Relaxed structures: Fm-3m Al(110) on Pnnm OsAs2(010)

6 cells of Al(110) on 4 of OsAs2(010), with [1-10] along [100]; the film is strained by +1.5% and −3.8% in the plane and +1.1% along its normal. The learned potential PET-MAD placed the film on the substrate, for up to three pairs of terminations. DFT then relaxed up to 6 Å on each side of the interface, with the rest of the substrate held and the rest of the film rigid, and the same atoms of each slab alone.

The interface (Al54As64Os32), relaxed in r2SCAN+rVV10:
150
Lattice="0 5.4111 0 -12.1095 0 0 0 0 50.4" pbc="T T F"
As -9.084 4.473 6.923
As -6.056 4.473 6.923
As -3.029 4.473 6.923
As -0.002 4.473 6.923
Os -10.599 2.79 7.939
Os -7.572 2.79 7.939
Os -4.544 2.79 7.939
Os -1.517 2.79 7.939
As -12.108 0.958 8.623
As -9.08 0.958 8.623
As -6.053 0.958 8.623
As -3.026 0.958 8.623
As -10.594 3.623 10.111
As -7.566 3.623 10.111
As -4.539 3.623 10.111
As -1.511 3.623 10.111
Os -9.081 0.006 10.919
Os -6.054 0.006 10.919
Os -3.026 0.006 10.919
Os 0.001 0.006 10.919
As -10.595 1.75 11.754
As -7.567 1.75 11.754
As -4.54 1.75 11.754
As -1.513 1.75 11.754
As -9.082 4.488 13.178
As -6.055 4.488 13.178
As -3.027 4.488 13.178
As 0 4.488 13.178
Os -10.596 2.706 14.006
Os -7.569 2.706 14.006
Os -4.541 2.706 14.006
Os -1.514 2.706 14.006
As -9.082 0.923 14.835
As -6.055 0.923 14.835
As -3.027 0.923 14.835
As 0 0.923 14.835
As -10.596 3.629 16.276
As -7.569 3.629 16.276
As -4.541 3.629 16.276
As -1.514 3.629 16.276
Os -9.082 0 17.105
Os -6.055 0 17.105
Os -3.027 0 17.105
Os 0 0 17.105
As -10.596 1.782 17.934
As -7.569 1.782 17.934
As -4.541 1.782 17.934
As -1.514 1.782 17.934
As -9.082 4.488 19.374
As -6.055 4.488 19.374
As -3.027 4.488 19.374
As 0 4.488 19.374
Os -10.596 2.706 20.203
Os -7.569 2.706 20.203
Os -4.541 2.706 20.203
Os -1.514 2.706 20.203
As -9.082 0.923 21.032
As -6.055 0.923 21.032
As -3.027 0.923 21.032
As 0 0.923 21.032
As -10.596 3.629 22.473
As -7.569 3.629 22.473
As -4.541 3.629 22.473
As -1.514 3.629 22.473
Os -9.082 0 23.302
Os -6.055 0 23.302
Os -3.027 0 23.302
Os 0 0 23.302
As -10.596 1.782 24.13
As -7.569 1.782 24.13
As -4.541 1.782 24.13
As -1.514 1.782 24.13
As -9.078 4.478 25.558
As -6.048 4.482 25.57
As -3.033 4.48 25.57
As -0.008 4.478 25.559
Os -10.596 2.71 26.384
Os -7.567 2.712 26.397
Os -4.542 2.706 26.409
Os -1.516 2.709 26.4
As -9.081 0.923 27.22
As -6.049 0.922 27.233
As -3.032 0.918 27.231
As -0.004 0.921 27.218
As -10.595 3.715 28.583
As -7.564 3.688 28.636
As -4.539 3.626 28.706
As -1.512 3.658 28.661
Os -12.081 0.031 29.487
Os -9.103 0.038 29.491
Os -6.071 0.01 29.509
Os -3.015 5.398 29.497
As -10.592 1.86 30.132
As -7.587 1.808 30.204
As -1.497 1.777 30.253
As -4.528 1.758 30.353
Al -10.695 5.025 31.762
Al -6.657 5.047 32.005
Al -2.779 5.042 32.054
Al -2.756 2.402 32.324
Al -6.731 2.416 32.427
Al -10.779 2.419 32.491
Al -8.755 1.032 33.626
Al -4.726 1.024 33.646
Al -0.709 1.024 33.602
Al -8.752 3.793 33.567
Al -0.708 3.774 33.583
Al -4.721 3.761 33.696
Al -10.794 5.094 34.948
Al -6.737 5.098 35.03
Al -10.777 2.392 35.145
Al -6.769 2.395 35.127
Al -2.689 2.393 35.078
Al -2.715 5.098 35.056
Al -0.684 1.036 36.449
Al -8.771 3.748 36.446
Al -0.691 3.748 36.45
Al -8.773 1.041 36.458
Al -4.727 1.035 36.459
Al -4.724 3.751 36.479
Al -10.782 2.391 37.838
Al -6.746 2.391 37.838
Al -2.709 2.391 37.838
Al -10.782 5.096 37.838
Al -6.746 5.096 37.838
Al -2.709 5.096 37.838
Al -8.765 1.036 39.29
Al -4.729 1.036 39.29
Al -0.692 1.036 39.29
Al -8.765 3.741 39.29
Al -4.729 3.741 39.29
Al -0.692 3.741 39.29
Al -10.781 2.387 40.666
Al -6.745 2.387 40.666
Al -2.708 2.387 40.666
Al -10.781 5.092 40.666
Al -6.745 5.092 40.666
Al -2.708 5.092 40.666
Al -8.762 1.028 42.143
Al -4.726 1.028 42.143
Al -0.689 1.028 42.143
Al -8.762 3.733 42.143
Al -4.726 3.733 42.143
Al -0.689 3.733 42.143
Al -10.78 2.378 43.484
Al -6.743 2.378 43.484
Al -2.706 2.378 43.484
Al -10.78 5.083 43.484
Al -6.743 5.083 43.484
Al -2.706 5.083 43.484

The strained slab of Fm-3m Al(110) alone (Al54), relaxed in r2SCAN+rVV10:
54
Lattice="0 5.4111 0 -12.1095 0 0 0 0 25.6" pbc="T T F"
Al -10.772 2.393 7.2
Al -6.736 2.393 7.2
Al -2.699 2.393 7.2
Al -10.772 5.099 7.2
Al -6.736 5.099 7.2
Al -2.699 5.099 7.2
Al -8.754 1.041 8.561
Al -4.717 1.041 8.561
Al -0.681 1.041 8.561
Al -8.754 3.747 8.561
Al -4.717 3.747 8.561
Al -0.681 3.747 8.561
Al -10.772 2.395 9.991
Al -6.736 2.395 9.991
Al -2.699 2.395 9.991
Al -10.772 5.101 9.991
Al -6.736 5.101 9.991
Al -2.699 5.101 9.991
Al -8.754 1.044 11.381
Al -4.718 1.044 11.381
Al -0.681 1.044 11.381
Al -8.754 3.75 11.381
Al -4.718 3.75 11.381
Al -0.681 3.75 11.381
Al -10.772 2.399 12.794
Al -6.736 2.399 12.794
Al -2.699 2.399 12.794
Al -10.772 5.105 12.794
Al -6.736 5.105 12.794
Al -2.699 5.105 12.794
Al -8.755 1.044 14.246
Al -4.719 1.044 14.246
Al -0.682 1.044 14.246
Al -8.755 3.749 14.246
Al -4.719 3.749 14.246
Al -0.682 3.749 14.246
Al -10.772 2.395 15.623
Al -6.735 2.395 15.623
Al -2.699 2.395 15.623
Al -10.772 5.1 15.623
Al -6.735 5.1 15.623
Al -2.699 5.1 15.623
Al -8.753 1.036 17.1
Al -4.716 1.036 17.1
Al -0.679 1.036 17.1
Al -8.753 3.741 17.1
Al -4.716 3.741 17.1
Al -0.679 3.741 17.1
Al -10.77 2.386 18.44
Al -6.733 2.386 18.44
Al -2.696 2.386 18.44
Al -10.77 5.091 18.44
Al -6.733 5.091 18.44
Al -2.696 5.091 18.44
